Relaxed structures from a DFT study of LiTaO3 (R3c); LiNbO3-type structure, in biaxial tension in (10-10)

They can include metastable forms, forms that only their symmetry keeps from distorting, and reference structures, such as a clean host or a free molecule. Many lattices were held, and may come from another functional.

The crystal (LiTaO3), relaxed in r2SCAN with its biaxial tensile strain held at 0.8% and its other strains free:
{"group": "Cc", "cell": {"a": 8.857, "b": 5.177, "c": 5.494, "beta": 122.45}, "sites": [["Li", "4a", 0.47, 0.2502, 0.1617], ["O", "4a", 0.0131, 0.1272, 0.3049], ["O", "4a", 0.2089, 0.4316, 0.8047], ["O", "4a", 0.332, 0.0539, 0.3035], ["Ta", "4a", 0.2551, 0.2509, 0.5122]]}

The crystal (LiTaO3), relaxed in r2SCAN with its biaxial tensile strain held at 2% and its other strains free:
{"group": "Cc", "cell": {"a": 8.803, "b": 5.238, "c": 5.528, "beta": 121.93}, "sites": [["Li", "4a", 0.469, 0.2502, 0.1596], ["O", "4a", 0.0134, 0.1311, 0.3071], ["O", "4a", 0.2101, 0.4343, 0.8062], ["O", "4a", 0.3302, 0.0534, 0.3026], ["Ta", "4a", 0.2563, 0.2523, 0.5115]]}

The crystal (LiTaO3), relaxed in r2SCAN with its biaxial tensile strain held at 4% and its other strains free:
{"group": "Cc", "cell": {"a": 8.736, "b": 5.341, "c": 5.599, "beta": 121.32}, "sites": [["Li", "4a", 0.4653, 0.2463, 0.1504], ["O", "4a", 0.0141, 0.1388, 0.3121], ["O", "4a", 0.213, 0.4388, 0.8099], ["O", "4a", 0.3284, 0.0527, 0.3047], ["Ta", "4a", 0.2583, 0.2549, 0.51]]}

The crystal (LiTaO3), relaxed in r2SCAN with its biaxial tensile strain held at 6% and its other strains free:
{"group": "Cc", "cell": {"a": 8.683, "b": 5.444, "c": 5.675, "beta": 120.79}, "sites": [["Li", "4a", 0.4582, 0.2333, 0.135], ["O", "4a", 0.0152, 0.151, 0.3191], ["O", "4a", 0.2176, 0.4426, 0.8146], ["O", "4a", 0.3273, 0.0534, 0.3086], ["Ta", "4a", 0.2607, 0.2586, 0.5097]]}

The crystal (LiTaO3), relaxed in r2SCAN with its biaxial tensile strain held at 10% and its other strains free:
{"group": "Cc", "cell": {"a": 8.588, "b": 5.649, "c": 5.896, "beta": 120.95}, "sites": [["Li", "4a", 0.4469, 0.1938, 0.1075], ["O", "4a", 0.0154, 0.1766, 0.331], ["O", "4a", 0.2217, 0.4394, 0.8186], ["O", "4a", 0.3309, 0.0723, 0.3248], ["Ta", "4a", 0.2641, 0.2776, 0.5052]]}

The crystal (LiTaO3), relaxed in r2SCAN with its biaxial tensile strain held at 9% and its other strains free:
{"group": "Cc", "cell": {"a": 8.611, "b": 5.598, "c": 5.828, "beta": 120.69}, "sites": [["Li", "4a", 0.4495, 0.2034, 0.1137], ["O", "4a", 0.0156, 0.1709, 0.329], ["O", "4a", 0.2216, 0.4424, 0.8189], ["O", "4a", 0.3286, 0.0647, 0.3186], ["Ta", "4a", 0.2636, 0.2707, 0.5068]]}

The crystal (LiTaO3), relaxed in r2SCAN with its biaxial tensile strain held at 8% and its other strains free:
{"group": "Cc", "cell": {"a": 8.639, "b": 5.547, "c": 5.772, "beta": 120.62}, "sites": [["Li", "4a", 0.4524, 0.2107, 0.1197], ["O", "4a", 0.0157, 0.1653, 0.3263], ["O", "4a", 0.2207, 0.4435, 0.818], ["O", "4a", 0.3275, 0.059, 0.3147], ["Ta", "4a", 0.2627, 0.2657, 0.5083]]}

The crystal (LiTaO3), relaxed in PBEsol with its biaxial tensile strain held at 0.8% and its other strains free:
{"group": "Cc", "cell": {"a": 8.865, "b": 5.184, "c": 5.489, "beta": 122.5}, "sites": [["Li", "4a", 0.4706, 0.2504, 0.1628], ["O", "4a", 0.0127, 0.1285, 0.3044], ["O", "4a", 0.2093, 0.432, 0.8041], ["O", "4a", 0.331, 0.0532, 0.3025], ["Ta", "4a", 0.2555, 0.251, 0.5133]]}

The crystal (LiTaO3), relaxed in PBEsol with its biaxial tensile strain held at 2% and its other strains free:
{"group": "Cc", "cell": {"a": 8.808, "b": 5.245, "c": 5.521, "beta": 121.96}, "sites": [["Li", "4a", 0.4694, 0.2508, 0.1601], ["O", "4a", 0.0131, 0.1323, 0.3068], ["O", "4a", 0.2106, 0.4347, 0.8056], ["O", "4a", 0.3292, 0.0525, 0.3017], ["Ta", "4a", 0.2567, 0.2523, 0.5127]]}

The crystal (LiTaO3), relaxed in PBEsol with its biaxial tensile strain held at 4% and its other strains free:
{"group": "Cc", "cell": {"a": 8.737, "b": 5.348, "c": 5.587, "beta": 121.26}, "sites": [["Li", "4a", 0.4651, 0.2462, 0.1508], ["O", "4a", 0.014, 0.1404, 0.3117], ["O", "4a", 0.2139, 0.4395, 0.8091], ["O", "4a", 0.3272, 0.0509, 0.3036], ["Ta", "4a", 0.2589, 0.2547, 0.5118]]}

The crystal (LiTaO3), relaxed in PBEsol with its biaxial tensile strain held at 6% and its other strains free:
{"group": "Cc", "cell": {"a": 8.69, "b": 5.451, "c": 5.661, "beta": 120.71}, "sites": [["Li", "4a", 0.457, 0.2304, 0.1335], ["O", "4a", 0.0155, 0.154, 0.3196], ["O", "4a", 0.2192, 0.4432, 0.8146], ["O", "4a", 0.3262, 0.0518, 0.3077], ["Ta", "4a", 0.2612, 0.2585, 0.5116]]}

The crystal (LiTaO3), relaxed in PBEsol with its biaxial tensile strain held at 5% and its other strains free:
{"group": "Cc", "cell": {"a": 8.708, "b": 5.4, "c": 5.618, "beta": 120.88}, "sites": [["Li", "4a", 0.4616, 0.2384, 0.143], ["O", "4a", 0.0147, 0.1469, 0.3156], ["O", "4a", 0.2163, 0.4414, 0.8118], ["O", "4a", 0.3265, 0.051, 0.305], ["Ta", "4a", 0.2598, 0.2563, 0.5116]]}

The crystal (LiTaO3), relaxed in PBEsol with its biaxial tensile strain held at 10% and its other strains free:
{"group": "Cc", "cell": {"a": 8.576, "b": 5.657, "c": 5.869, "beta": 120.63}, "sites": [["Li", "4a", 0.445, 0.1926, 0.1073], ["O", "4a", 0.0159, 0.1791, 0.3316], ["O", "4a", 0.2239, 0.4404, 0.8192], ["O", "4a", 0.3296, 0.0708, 0.3223], ["Ta", "4a", 0.2646, 0.277, 0.5067]]}

The crystal (LiTaO3), relaxed in PBEsol with its biaxial tensile strain held at 9% and its other strains free:
{"group": "Cc", "cell": {"a": 8.614, "b": 5.605, "c": 5.803, "beta": 120.41}, "sites": [["Li", "4a", 0.4476, 0.202, 0.1125], ["O", "4a", 0.0162, 0.1743, 0.3291], ["O", "4a", 0.2243, 0.4435, 0.8197], ["O", "4a", 0.3268, 0.062, 0.3167], ["Ta", "4a", 0.264, 0.2698, 0.5089]]}

The crystal (LiTaO3), relaxed in PBEsol with its biaxial tensile strain held at 8% and its other strains free:
{"group": "Cc", "cell": {"a": 8.644, "b": 5.554, "c": 5.752, "beta": 120.43}, "sites": [["Li", "4a", 0.4518, 0.2087, 0.1189], ["O", "4a", 0.0159, 0.1687, 0.3269], ["O", "4a", 0.2226, 0.4449, 0.8181], ["O", "4a", 0.3255, 0.0565, 0.3128], ["Ta", "4a", 0.2632, 0.2649, 0.5103]]}

The crystal (LiTaO3), relaxed in RPBE with the lattice free:
{"group": "R3c", "cell": {"a": 5.247, "c": 14.043}, "sites": [["Li", "6a", 0, 0, 0.2208], ["O", "18b", 0.0083, 0.3866, 0.2684], ["Ta", "6a", 0, 0, 0.0032]]}

The crystal (LiTaO3), relaxed in RPBE with its biaxial tensile strain held at 0.8% and its other strains free:
{"group": "Cc", "cell": {"a": 9.049, "b": 5.289, "c": 5.602, "beta": 122.61}, "sites": [["Li", "4a", 0.4699, 0.2501, 0.1605], ["O", "4a", 0.0143, 0.1352, 0.3066], ["O", "4a", 0.2125, 0.4364, 0.8066], ["O", "4a", 0.3281, 0.0527, 0.3044], ["Ta", "4a", 0.2543, 0.2513, 0.5088]]}

The crystal (LiTaO3), relaxed in RPBE with its biaxial tensile strain held at 2% and its other strains free:
{"group": "Cc", "cell": {"a": 9.002, "b": 5.352, "c": 5.647, "beta": 122.28}, "sites": [["Li", "4a", 0.4681, 0.2495, 0.1552], ["O", "4a", 0.0144, 0.1396, 0.3101], ["O", "4a", 0.214, 0.4389, 0.809], ["O", "4a", 0.3266, 0.053, 0.3049], ["Ta", "4a", 0.2558, 0.2531, 0.5078]]}

The crystal (LiTaO3), relaxed in RPBE with its biaxial tensile strain held at 4% and its other strains free:
{"group": "Cc", "cell": {"a": 8.946, "b": 5.457, "c": 5.734, "beta": 121.9}, "sites": [["Li", "4a", 0.462, 0.2373, 0.1405], ["O", "4a", 0.0151, 0.1507, 0.3166], ["O", "4a", 0.2179, 0.4423, 0.8143], ["O", "4a", 0.3254, 0.0539, 0.3086], ["Ta", "4a", 0.2586, 0.257, 0.507]]}

The crystal (LiTaO3), relaxed in RPBE with its biaxial tensile strain held at 8% and its other strains free:
{"group": "Cc", "cell": {"a": 8.846, "b": 5.667, "c": 5.957, "beta": 122.0}, "sites": [["Li", "4a", 0.0506, 0.1966, 0.8898], ["O", "4a", 0.1727, 0.0728, 0.6784], ["O", "4a", 0.2764, 0.4388, 0.1783], ["O", "4a", 0.4844, 0.1775, 0.67], ["Ta", "4a", 0.237, 0.2754, 0.4964]]}

The crystal (LiTaO3), relaxed in RPBE with its biaxial tensile strain held at 5% and its other strains free:
{"group": "Cc", "cell": {"a": 8.921, "b": 5.51, "c": 5.779, "beta": 121.73}, "sites": [["Li", "4a", 0.4582, 0.2258, 0.1308], ["O", "4a", 0.0156, 0.1584, 0.321], ["O", "4a", 0.2203, 0.4429, 0.8173], ["O", "4a", 0.3251, 0.056, 0.3111], ["Ta", "4a", 0.2599, 0.2602, 0.5069]]}

The crystal (LiTaO3), relaxed in RPBE with its biaxial tensile strain held at 7% and its other strains free:
{"group": "Cc", "cell": {"a": 8.88, "b": 5.615, "c": 5.892, "beta": 121.82}, "sites": [["Li", "4a", 0.4529, 0.2051, 0.1161], ["O", "4a", 0.0156, 0.1728, 0.3278], ["O", "4a", 0.2234, 0.4419, 0.8213], ["O", "4a", 0.325, 0.0647, 0.3165], ["Ta", "4a", 0.2622, 0.2686, 0.5052]]}

The crystal (LiTaO3), relaxed in RPBE with its biaxial tensile strain held at 6% and its other strains free:
{"group": "Cc", "cell": {"a": 8.903, "b": 5.562, "c": 5.834, "beta": 121.75}, "sites": [["Li", "4a", 0.4556, 0.2148, 0.1231], ["O", "4a", 0.0157, 0.1659, 0.3246], ["O", "4a", 0.2219, 0.4427, 0.8197], ["O", "4a", 0.3248, 0.0597, 0.3136], ["Ta", "4a", 0.2611, 0.264, 0.5061]]}
